Relaxed structures: amorphous Zr63Mo22N10Cu5

A learned potential made each cell by melting and quenching, and DFT then relaxed it at 0 K.

A cell of the glass, with its volume free (Cu5Mo22N9Zr62), relaxed in r2SCAN:
98
Lattice="12.3748 0 0 0 12.3748 0 0 0 12.3748" pbc="T T T"
Zr 5.282 7.386 0.054
Mo 11.904 9.241 0.586
Zr 2.095 11.572 0.638
Zr 2.522 2.36 0.695
Cu 7.686 8.304 0.833
Zr 8.257 0.763 1.146
Zr 11.595 1.086 1.131
Zr 9.678 3.814 1.064
N 4.25 11.148 1.208
Zr 7.108 5.216 1.75
Mo 0.619 4.144 1.786
Zr 6.261 10.412 1.805
Zr 3.822 5.348 1.898
Zr 9.698 7.03 1.894
Zr 9.543 10.433 1.9
Zr 3.528 9.097 2.089
Zr 0.978 7.024 2.248
Zr 5.761 2.5 2.612
N 9.112 5.017 2.874
Zr 0.274 10.558 2.878
Zr 1.226 1.195 3.081
Mo 6.144 7.49 3.123
Zr 4.003 12.185 3.141
Mo 10.185 0.267 3.449
Mo 3.447 3.134 3.665
Zr 11.137 5.01 3.72
Zr 8.471 3.115 4.005
Mo 7.878 8.929 4.011
Zr 7.076 0.12 4.215
Mo 11.273 2.295 4.167
Mo 3.874 6.804 4.155
Zr 11.122 8.083 4.205
Zr 1.711 4.829 4.397
Zr 8.394 6.155 4.63
Zr 1.953 8.645 4.725
Zr 5.169 9.679 4.696
N 6.534 2.267 4.809
Zr 5.677 4.549 5.076
N 5.08 11.878 5.21
Zr 9.525 10.44 5.351
Mo 2.11 1.891 5.452
N 10.499 6.236 5.452
Zr 12.284 12.197 5.474
N 7.9 4.406 5.822
Zr 4.813 1.483 6.035
Zr 2.956 11.384 6.04
Mo 0.035 3.014 6.357
Zr 0.147 6.267 6.545
Zr 9.582 0.608 6.599
Zr 10.05 4.299 6.609
Zr 6.721 8.14 6.654
Zr 12.289 9.253 6.704
Zr 3.485 7.197 6.792
Zr 9.708 7.718 6.896
Zr 7.396 2.489 6.951
Zr 6.7 11.482 6.95
Zr 2.795 4.082 7.286
Cu 4.741 9.655 7.56
Zr 7.547 5.558 7.763
N 5.999 1.034 8.001
Zr 1.89 1.211 8.136
Mo 4.911 5.11 8.193
Zr 12.043 11.447 8.39
Mo 0.114 3.928 8.629
Zr 2.315 9.517 8.617
Zr 9.171 10.237 8.701
Zr 10.988 1.713 8.922
N 9.925 12.204 8.895
Zr 4.535 12.013 9.002
Zr 10.481 6.136 9.264
Zr 5.179 2.594 9.396
Zr 1.51 6.21 9.384
Zr 4.737 7.721 9.504
Zr 7.862 0.537 9.604
Mo 6.509 10.265 9.647
Zr 8.885 3.588 9.776
N 8.368 5.729 9.826
Zr 11.878 8.796 9.782
Zr 7.764 7.893 10.149
Cu 2.215 3.268 10.172
Mo 3.781 5.263 10.538
Mo 1.401 11.025 10.532
Mo 0.652 1.009 10.731
Zr 6.467 5.14 10.779
Mo 3.187 0.857 10.864
Zr 10.628 11.575 11.179
Zr 11.941 3.544 11.369
Cu 9.732 1.751 11.538
Zr 4.438 10.134 11.559
Zr 2.143 8.13 11.742
Mo 9.873 8.743 11.736
Mo 8.973 5.984 11.839
Mo 7.87 10.724 11.768
Cu 7.244 2.708 11.894
Zr 11.803 6.444 12.045
Mo 4.705 3.561 12.217
Mo 1.89 5.141 12.289
Zr 5.345 0.48 12.356

A cell of the glass, with its volume free (Cu5Mo22N11Zr64), relaxed in r2SCAN:
102
Lattice="12.5163 0 0 0 12.5163 0 0 0 12.5163" pbc="T T T"
Zr 10.921 12.099 0.074
Mo 7.731 0.084 0.184
Zr 9.565 2.45 0.323
Zr 2.865 9.312 0.397
Mo 5.566 8.448 0.621
N 2.984 11.494 0.568
Mo 5.868 1.46 0.725
Zr 2.974 1.244 0.845
Mo 4.823 3.691 0.794
Zr 0.45 6.215 0.938
N 11.309 1.586 1.07
Zr 6.568 5.835 1.148
Zr 3.538 6.437 1.103
Zr 11.521 9.134 1.203
Mo 9.952 5.307 1.5
Cu 6.628 10.536 1.609
Zr 8.687 7.8 1.711
Zr 1.108 11.366 1.886
N 11.311 11.191 2
Zr 12.018 3.486 2.158
Zr 7.476 3.393 2.298
Mo 2.437 3.909 2.259
Zr 9.075 10.722 2.513
Zr 4.243 11.579 2.533
Mo 1.265 8.521 2.578
Zr 11.07 0.602 2.938
N 10.111 8.84 2.986
Mo 6.377 7.994 3.199
Zr 7.418 0.645 3.313
Zr 4.678 2.087 3.508
Zr 11.335 7.065 3.578
Zr 4.942 5.318 3.718
Zr 3.713 8.675 3.748
Zr 1.544 1.573 3.752
Zr 1.88 6.091 3.906
N 11.841 2.292 4.098
Zr 8.385 5.706 4.051
Zr 11.62 10.177 4.073
N 5.407 0.011 4.194
Zr 6.382 10.448 4.532
Zr 9.676 2.696 4.71
Mo 1.436 11.231 4.739
Zr 9.041 8.658 5.068
Zr 12.513 4.055 5.183
Mo 3.191 3.863 5.328
N 8.041 1.362 5.408
Zr 6.849 3.193 5.367
N 11.405 8.476 5.43
Zr 3.571 12.429 5.495
Mo 6.316 7.553 5.61
Zr 9.129 11.901 5.616
Zr 1.194 8.435 5.827
Zr 11.863 0.773 5.901
Mo 3.817 6.799 5.987
Zr 6.311 0.267 6.28
Cu 5.515 4.981 6.588
Zr 11.028 6.743 6.591
Zr 4.038 9.752 6.844
Zr 1.66 2.117 6.976
Zr 8.708 4.998 6.98
Zr 11.44 9.989 7.17
Zr 1.589 5.483 7.327
Mo 1.304 11.439 7.321
Zr 8.757 1.761 7.642
Zr 4.692 2.45 7.575
Zr 6.962 10.02 7.69
N 7.832 12.111 7.658
Zr 11.575 3.766 8.094
Zr 6.363 6.765 8.31
Mo 3.547 7.381 8.256
Mo 3.172 0.198 8.36
Cu 3.935 4.771 8.523
Cu 6.849 3.832 8.563
Zr 9.154 8.396 8.66
Mo 9.428 11.407 8.68
Zr 11.909 0.643 9.082
Zr 12.072 7.056 9.112
Zr 1.855 9.424 9.136
N 0.555 5.056 9.336
Cu 4.745 11.054 9.288
Mo 9.223 5.625 9.475
Zr 6.79 0.279 9.578
Zr 1.824 3.308 9.7
Mo 9.702 3.094 9.919
Zr 11.629 10.319 10.28
Zr 4.629 8.62 10.426
Zr 2.095 6.295 10.548
Mo 9.243 0.553 10.6
Zr 4.258 1.952 10.704
Zr 4.986 5.359 10.919
N 12.42 12.421 11.021
Zr 7.109 3.07 11.139
Zr 11.749 4.651 11.14
Zr 7.341 7.49 11.077
Zr 1.957 11.903 11.065
Mo 0.554 8.291 11.461
Zr 8.35 10.299 11.502
Zr 10.285 7.539 11.553
Mo 8.77 5.202 11.933
Zr 4.992 11.464 11.995
Zr 0.278 1.854 12.06
Mo 2.202 4.057 12.35

A cell of the glass, with its volume free (Cu5Mo22N9Zr62), relaxed in r2SCAN:
98
Lattice="12.3881 0 0 0 12.3881 0 0 0 12.3881" pbc="T T T"
Mo 4.322 11.576 0.197
Zr 6.433 8.058 0.312
Mo 3.089 1.827 0.423
Cu 4.699 5.887 0.725
N 10.754 9.326 0.838
Zr 1.522 11.898 0.84
Zr 2.117 7.171 1.113
Zr 12.371 2.276 1.222
Zr 10.904 11.353 1.398
Mo 7.039 2.3 1.532
Mo 9.53 3.596 1.513
Zr 2.586 4.301 1.46
Zr 7.161 5.306 1.535
Zr 11.948 5.409 1.562
Zr 6.966 11.047 1.593
Zr 9.17 8.459 1.935
Zr 4.018 9.613 1.883
Zr 4.6 0.719 2.456
Zr 0.139 8.958 2.548
N 0.428 11.085 2.502
N 0.782 3.786 2.614
Mo 9.635 1.417 2.737
Mo 6.347 8.694 3.067
Zr 4.519 6.342 3.432
Zr 5.324 3.555 3.45
Mo 2.276 11.194 3.535
N 3.271 4.4 3.642
Zr 2.246 2.272 3.731
Zr 1.433 5.669 3.896
Zr 10.523 6.295 3.853
Zr 9.017 11.562 3.893
Mo 7.136 1.177 3.962
Zr 11.635 3.373 4.091
Zr 8.39 3.64 4.104
Zr 12.069 12.381 4.104
Cu 10.607 9.351 4.199
Zr 2.847 8.519 4.347
N 3.516 0.292 4.357
Zr 7.529 6.499 4.44
Zr 5.223 11.081 4.652
Zr 8.042 9.264 5.183
Zr 4.787 1.514 5.748
Zr 3.42 4.178 5.878
Zr 10.051 1.542 5.953
Zr 0.509 9.107 6.107
Zr 2.183 12.342 6.052
Mo 6.044 5.308 6.209
Mo 10.491 7.66 6.235
Zr 5.555 8.383 6.184
Mo 0.89 2.629 6.362
Zr 10.249 10.902 6.488
Zr 9.889 4.53 6.584
Zr 7.436 0.103 6.656
Mo 7.175 2.974 6.68
Zr 0.43 5.629 6.694
Mo 3.263 9.811 6.654
Zr 3.361 6.803 7.119
N 9.161 9.007 7.057
Zr 8.188 6.967 7.47
N 12.115 7.601 7.533
Zr 12.359 0.387 8.056
Zr 4.811 11.626 8.153
Zr 7.713 9.819 8.392
Mo 1.761 10.543 8.43
Zr 2.83 2.214 8.461
Mo 6.041 1.999 8.642
Zr 5.183 4.498 8.584
Zr 10.793 9.165 8.702
Mo 2.208 4.87 8.795
Zr 11.81 3.37 8.864
Zr 10.921 6.316 8.988
Cu 3.919 9.016 9.031
Zr 8.991 1.762 9.068
Zr 1.235 7.785 9.091
Mo 9.928 11.76 9.13
Zr 5.948 7.423 9.24
Zr 8.419 4.553 9.396
Cu 7.344 12.133 9.625
Zr 2.634 0.041 10.389
N 10.763 4.749 10.362
Mo 8.305 7.827 10.401
Mo 0.234 10.708 10.376
Zr 3.595 6.57 10.756
Zr 5.87 10.213 10.898
Zr 11.613 0.65 11.091
Mo 1.432 2.51 11.118
Zr 0.624 5.336 11.205
Cu 6.469 5.587 11.217
Zr 5.722 0.985 11.316
Zr 4.298 3.666 11.292
N 1.656 7.445 11.349
Zr 2.585 9.481 11.373
Mo 10.424 3.187 11.546
Zr 9.187 10.096 11.504
Mo 7.648 3.227 11.625
Zr 11.948 8.288 11.814
Zr 9.584 5.881 11.921
Zr 8.811 0.759 12.29

A cell of the glass, with its volume free (Cu5Mo22N11Zr64), relaxed in r2SCAN:
102
Lattice="12.4831 0 0 0 12.4831 0 0 0 12.4831" pbc="T T T"
N 0.349 0.654 0.076
Zr 8.869 4.771 0.105
Mo 8.233 9.163 0.121
Zr 5.873 5.072 0.6
Zr 3.394 10.601 0.72
Zr 0.243 10.903 0.722
N 7.243 3.233 0.898
Zr 12.047 5.436 0.882
Zr 9.784 11.019 0.881
Mo 0.891 7.985 1.034
Zr 6.614 11.539 0.969
Zr 2.163 0.962 1.243
Zr 8.561 1.449 1.251
Zr 5.45 1.921 1.433
Zr 11.548 1.874 1.542
Mo 1.609 3.547 1.488
Zr 5.653 8.686 1.542
Zr 2.766 5.998 1.684
Mo 8.036 6.971 1.653
Zr 10.482 7.97 2.29
N 8.426 11.921 2.408
Cu 10.128 5.202 2.915
Mo 3.648 3.539 2.955
Zr 7.573 3.873 2.978
Cu 2.154 11.301 2.976
N 6.792 7.794 3.147
Zr 8.078 9.806 3.224
Mo 4.855 10.9 3.331
Zr 5.38 6.119 3.428
Mo 0.355 7.071 3.374
Zr 2.99 8.636 3.545
Zr 12.343 10.084 3.517
Zr 6.881 0.361 3.741
Zr 0.099 4.033 3.828
Mo 9.907 2.778 3.917
Zr 3.596 0.818 4.041
Zr 9.942 12.408 3.961
Zr 0.497 0.838 4.147
Zr 8.238 6.675 4.384
Zr 2.696 5.73 4.734
N 6.76 4.979 4.753
N 4.309 7.222 5.023
Zr 5.351 3.28 5.101
Zr 5.979 8.624 5.064
Mo 10.306 8.765 5.211
N 8.207 8.721 5.317
Mo 2.155 10.704 5.577
Zr 10.807 5.962 5.879
Zr 0.535 8.208 5.869
Zr 2.246 2.948 6.037
Zr 4.973 11.259 5.978
Zr 7.997 1.259 6.245
Zr 8.315 4.16 6.194
Zr 11.184 2.24 6.329
Zr 11.771 11.291 6.279
Zr 8.263 10.575 6.403
Mo 2.057 0.376 6.515
Mo 0.644 5.238 6.497
Zr 5.632 5.942 6.562
Zr 3.267 8.21 6.735
Cu 4.617 1.211 6.768
Zr 8.381 7.437 7.246
Mo 10.792 9.054 7.75
Zr 3.009 5.2 7.993
Zr 5.986 3.051 8.15
Mo 0.866 9.826 8.278
Zr 5.864 8.682 8.359
Zr 9.745 12.316 8.428
Mo 10.636 4.533 8.461
Mo 0.504 12.309 8.546
Mo 8.694 2.36 8.642
Zr 6.488 12.26 8.566
Zr 3.37 10.981 8.696
Zr 0.676 3.635 8.778
Zr 3.157 1.863 8.982
Zr 0.242 7.06 8.964
Cu 11.402 1.794 9.076
Mo 8.228 4.773 9.281
Cu 9.902 7.044 9.393
Mo 3.385 7.613 9.403
Zr 8.491 9.748 9.568
Zr 5.298 5.402 10.026
N 5.273 7.608 10.315
Zr 11.411 10.49 10.348
Mo 11.393 5.175 10.716
N 3.394 10.886 10.935
Zr 9.987 2.711 11.042
Zr 1.826 9.068 11.016
Zr 5.343 9.79 10.953
Zr 1.667 12.247 10.973
Zr 8.217 12.473 11.04
Zr 4.665 0.304 11.092
Zr 7.314 7.262 11.07
Zr 6.781 2.778 11.199
N 7.169 5.056 11.165
Zr 1.958 5.745 11.195
Mo 11.094 0.385 11.418
N 0.197 6.927 11.442
Zr 0.623 2.723 11.544
Zr 3.642 3.202 11.831
Zr 10.786 7.882 11.759
Mo 4.089 7.404 12.094

A cell of the glass, with its volume free (Cu5Mo22N9Zr62), relaxed in r2SCAN:
98
Lattice="12.3603 0 0 0 12.3603 0 0 0 12.3603" pbc="T T T"
Cu 5.338 2.361 0.13
Zr 5.125 7.328 0.14
Cu 11.773 7.076 0.534
Zr 11.149 9.809 0.609
Zr 1.998 6.558 0.707
Mo 9.835 5.162 0.756
Zr 2.467 2.937 1.045
Zr 8.035 2.323 1.087
Zr 8.519 7.363 1.12
Mo 12.271 4.357 1.18
Zr 3.577 12.278 1.236
N 9.045 9.538 1.269
Cu 10.567 2.536 1.368
Mo 6.282 12.24 1.367
Zr 6.61 4.937 1.466
Zr 0.058 0.902 1.709
Zr 9.033 11.752 1.669
Zr 3.777 9.218 2.009
Mo 1.338 11.041 2.008
Zr 6.888 9.609 2.063
Mo 0.724 8.843 2.344
Zr 4.003 5.305 2.526
Zr 5.068 2.456 2.86
N 7.13 3.372 2.902
Zr 11.606 6.453 3.073
Mo 5.95 7.196 3.084
N 3.136 3.301 3.219
Zr 9.145 4.305 3.169
Mo 1.414 4.379 3.357
Zr 9.913 9.08 3.363
Mo 10.028 1.24 3.727
Zr 5.156 11.739 3.913
Zr 2.33 1.307 4.044
Mo 8.247 6.896 3.964
Zr 2.291 7.177 3.965
Zr 11.775 3.02 4.246
Zr 7.562 1.711 4.265
Zr 11.836 11.33 4.265
Mo 8.675 11.392 4.296
Mo 4.59 8.809 4.67
Zr 2.258 10.324 4.662
Zr 6.504 4.526 4.878
Mo 12.347 8.455 5.239
Zr 7.117 9.292 5.23
N 3.407 12.145 5.414
Zr 3.278 4.2 5.464
Cu 4.782 6.478 5.559
Mo 0.651 5.497 5.763
Zr 10.409 6.588 5.83
Zr 9.25 3.698 6.044
Zr 4.652 1.513 6.194
Mo 1.103 2.577 6.372
Zr 9.861 9.776 6.449
Zr 10.748 0.847 6.516
Zr 7.57 12.155 6.53
Zr 4.5 10.583 6.662
Zr 7.533 6.842 6.794
Zr 2.431 7.828 6.905
Zr 1.917 0.107 7.05
N 7.282 4.674 7.003
Zr 7.045 2.631 7.712
Mo 5.198 8.136 7.776
Zr 0.198 10.101 7.82
Zr 11.666 3.842 7.991
Cu 1.994 5.2 7.993
Zr 5.261 5.117 8.087
Zr 12.036 7.002 8.373
Mo 7.082 9.612 8.432
Zr 8.941 5.103 8.642
Zr 5.599 12.225 8.748
Zr 2.506 2.777 8.784
Mo 9.283 8.37 8.753
N 1.518 8.477 8.759
Zr 9.08 11.591 8.977
Mo 9.249 1.986 9.07
Zr 11.985 1.003 9.188
Zr 2.935 10.195 9.31
Mo 5.12 2.585 9.619
N 11.1 5.27 9.603
Zr 3.107 7.09 9.836
N 7.012 11.059 10.02
Zr 6.925 7.144 10.107
Mo 10.889 10.046 10.14
Zr 0.738 5.037 10.663
Zr 0.656 8.564 10.808
Zr 3.674 0.85 10.911
Zr 7.35 3.96 10.901
Zr 10.153 6.871 10.853
Zr 10.395 3.625 11.008
Zr 7.153 0.628 11.108
N 8.7 2.198 11.201
Zr 4.154 4.528 11.296
Zr 0.93 11.773 11.337
Zr 5.316 10.275 11.356
Zr 8.352 9.904 11.45
Zr 10.225 0.544 11.573
Mo 0.477 2.414 11.651
Mo 2.636 9.622 12.085

A cell of the glass, with its volume free (Cu5Mo22N11Zr64), relaxed in r2SCAN:
102
Lattice="12.4969 0 0 0 12.4969 0 0 0 12.4969" pbc="T T T"
N 2.877 7.914 0.434
Zr 7.112 0.272 0.451
Mo 4.022 0.709 0.489
Mo 7.912 2.889 0.698
Zr 10.746 2.989 0.694
Zr 11.337 6.149 1.044
Zr 2.23 9.939 1.161
Zr 9.806 10.905 1.237
Mo 11.929 0.035 1.25
Zr 8.994 7.843 1.309
Zr 6.052 5.162 1.599
Mo 12.133 8.807 1.805
Zr 6.921 9.929 1.754
N 3.884 5.654 1.9
Zr 4.509 7.945 1.944
Zr 2.973 3.562 1.982
Zr 1.765 6.462 1.956
Mo 5.494 1.922 2.212
Mo 4.58 11.333 2.176
Zr 2.259 0.404 2.444
N 8.06 11.75 2.359
Zr 9.106 4.581 2.707
Zr 9.08 1.169 2.857
N 12.347 7.158 3.043
Zr 12.29 2.251 3.108
Zr 12.19 10.94 3.463
Mo 6.406 12.428 3.518
N 2.008 2.264 3.624
Zr 7.257 7.39 3.714
Zr 4.273 5.581 4.073
Mo 5.451 9.494 4.122
Zr 11.684 5.529 4.229
Zr 8.601 10.662 4.246
Zr 6.937 3.53 4.293
Zr 2.825 10.246 4.462
Zr 1.599 7.504 4.617
Zr 10.734 8.354 4.561
Zr 4.005 2.409 4.73
Zr 1.254 3.749 5.128
Zr 1.451 0.559 5.207
N 10.682 10.473 5.24
Mo 4.337 12.325 5.223
N 12.252 1.962 5.343
Zr 10.853 0.2 5.408
Zr 10.215 3.045 5.469
Zr 7.773 0.742 5.812
Zr 8.898 5.724 5.789
N 0.934 5.803 5.77
N 10.915 6.671 5.996
Zr 5.265 7.492 6.209
Mo 7.715 8.438 6.412
Zr 0.058 10.281 6.468
Zr 5.938 10.742 6.54
Mo 5.327 4.411 6.72
Mo 0.287 7.629 6.893
Zr 2.759 5.671 7.04
Zr 9.252 10.499 7.065
Cu 2.832 2.773 7.249
Mo 7.519 3.283 7.198
Zr 11.89 5.055 7.33
Zr 0.141 2.038 7.515
Zr 5.372 1.433 7.641
Zr 2.979 9.005 7.637
Zr 2.738 12.236 7.685
Zr 10.119 7.608 7.808
Zr 9.517 1.128 8.241
Zr 7.137 6.027 8.475
N 8.194 8.217 8.468
Mo 9.36 4.538 8.597
Zr 6.339 9.049 9.098
Cu 4.547 11.114 9.123
Cu 1.31 4.049 9.176
Mo 4.44 6.725 9.173
Zr 12.208 12.245 9.203
Zr 4.234 3.941 9.402
Zr 0.386 9.202 9.379
Cu 2.082 1.687 9.477
Mo 1.956 6.666 9.477
Zr 7.124 12.086 9.564
Zr 9.981 10.47 9.873
Zr 7.433 2.666 10.098
Zr 10.998 3.166 10.136
Zr 11.439 6.247 10.228
Mo 4.837 1.027 10.4
Zr 8.807 7.662 10.545
Cu 6.18 5.155 10.9
Zr 3.502 8.752 10.88
Zr 2.487 11.756 10.902
Zr 9.865 0.624 11.416
Mo 3.129 2.646 11.628
Mo 7.99 10.18 11.676
N 11.14 4.683 11.812
Zr 8.835 4.976 11.832
Zr 5.296 10.642 11.763
Mo 12.451 10.791 11.783
Zr 0.91 4.544 11.86
Zr 0.983 7.626 11.905
Zr 6.357 7.567 11.882
Mo 10.889 8.898 11.988
Zr 0.683 1.419 12.137
Zr 3.709 5.825 12.142
Mo 5.505 3.119 12.298
